Relaxed structures: Fr2NaGaF6

In Fr2NaGaF6, a fraction x of the F atoms was replaced by Cl. Every composition used one cell of 10 atoms with 6 of these sites, and the atoms and the lattice relaxed.

Fr2NaGaF6 (Fm-3m), relaxed in r2SCAN (our DFT code):
{"group": "Fm-3m", "cell": {"a": 8.833}, "sites": [["F", "24e", 0, 0, 0.2824], ["Fr", "8c", 0.25, 0.25, 0.25], ["Ga", "4b", 0, 0, 0.5], ["Na", "4a", 0, 0, 0]]}

Fr2NaGaF6 (Fm-3m), relaxed in optB88-vdW (VASP):
{"group": "Fm-3m", "cell": {"a": 8.833}, "sites": [["F", "24e", 0, 0, 0.2793], ["Fr", "8c", 0.25, 0.25, 0.25], ["Ga", "4b", 0, 0, 0.5], ["Na", "4a", 0, 0, 0]]}

Fr2NaGaF6 (Fm-3m), relaxed in r2SCAN+D3(BJ)-ATM (our DFT code):
{"group": "Fm-3m", "cell": {"a": 8.795}, "sites": [["F", "24e", 0, 0, 0.2817], ["Fr", "8c", 0.25, 0.25, 0.25], ["Ga", "4b", 0, 0, 0.5], ["Na", "4a", 0, 0, 0]]}

Fr2NaGaClF5 (I4mm), relaxed in PBEsol (our DFT code):
{"group": "I4mm", "cell": {"a": 6.54, "c": 9.16}, "sites": [["Cl", "2a", 0, 0, 0.2522], ["F", "2a", 0, 0, 0.7266], ["F", "8c", 0.2069, 0.2069, 0.5094], ["Fr", "4b", 0, 0.5, 0.2494], ["Ga", "2a", 0, 0, 0.5163], ["Na", "2a", 0, 0, 0.9686]]}

Fr2NaGaCl3F3 (Fmm2), relaxed in PBEsol (our DFT code):
{"group": "Fmm2", "cell": {"a": 9.986, "b": 10.15, "c": 9.466}, "sites": [["Cl", "4a", 0, 0, 0.7392], ["Cl", "8c", 0, 0.2391, 0.4935], ["F", "4a", 0, 0, 0.2807], ["F", "8d", 0.1866, 0, 0.4852], ["Fr", "8b", 0.25, 0.25, 0.2497], ["Ga", "4a", 0, 0, 0.4833], ["Na", "4a", 0, 0, 0.0398]]}

Fr2NaGaCl3F3 (Fmm2), relaxed in optB88-vdW (VASP):
{"group": "Fmm2", "cell": {"a": 9.873, "b": 10.152, "c": 9.563}, "sites": [["Cl", "4a", 0, 0, 0.7397], ["Cl", "8c", 0, 0.2398, 0.4935], ["F", "4a", 0, 0, 0.2803], ["F", "8d", 0.1925, 0, 0.486], ["Fr", "8b", 0.25, 0.25, 0.2487], ["Ga", "4a", 0, 0, 0.4842], ["Na", "4a", 0, 0, 0.0392]]}

Fr2NaGaCl3F3 (Fmm2), relaxed in r2SCAN+D3(BJ)-ATM (our DFT code):
{"group": "Fmm2", "cell": {"a": 10.11, "b": 10.173, "c": 9.418}, "sites": [["Cl", "4a", 0, 0, 0.259], ["Cl", "8d", 0.2399, 0, 0.5066], ["F", "4a", 0, 0, 0.7194], ["F", "8c", 0, 0.1823, 0.5149], ["Fr", "8b", 0.25, 0.25, 0.2513], ["Ga", "4a", 0, 0, 0.5169], ["Na", "4a", 0, 0, 0.959]]}

Fr2NaGaCl5F (I4mm), relaxed in PBEsol (our DFT code):
{"group": "I4mm", "cell": {"a": 7.393, "c": 9.566}, "sites": [["Cl", "2a", 0, 0, 0.7327], ["Cl", "8c", 0.2303, 0.2303, 0.4881], ["F", "2a", 0, 0, 0.2914], ["Fr", "4b", 0, 0.5, 0.2437], ["Ga", "2a", 0, 0, 0.4887], ["Na", "2a", 0, 0, 0.0474]]}

Fr2NaGaCl6 (Fm-3m), relaxed in PBEsol (our DFT code):
{"group": "Fm-3m", "cell": {"a": 10.357}, "sites": [["Cl", "24e", 0, 0, 0.2702], ["Fr", "8c", 0.25, 0.25, 0.25], ["Ga", "4b", 0, 0, 0.5], ["Na", "4a", 0, 0, 0]]}

Fr2NaGaCl6 (Fm-3m), relaxed in r2SCAN+D3(BJ)-ATM (our DFT code):
{"group": "Fm-3m", "cell": {"a": 10.38}, "sites": [["Cl", "24e", 0, 0, 0.27], ["Fr", "8c", 0.25, 0.25, 0.25], ["Ga", "4b", 0, 0, 0.5], ["Na", "4a", 0, 0, 0]]}
